Relaxed crystal structures

MgV4O10 (P-1), relaxed in r2SCAN:
{"group": "P-1", "cell": {"a": 4.944, "b": 5.261, "c": 7.759, "alpha": 101.77, "beta": 108.28, "gamma": 99.96}, "sites": [["Mg", "1a", 0, 0, 0], ["V", "2i", 0.155, 0.5968, 0.2075], ["V", "2i", 0.3324, 0.7755, 0.6812], ["O", "2i", 0.0569, 0.7485, 0.779], ["O", "2i", 0.1466, 0.3549, 0.9537], ["O", "2i", 0.1851, 0.773, 0.4488], ["O", "2i", 0.3882, 0.9409, 0.1878], ["O", "2i", 0.478, 0.513, 0.6946]]}
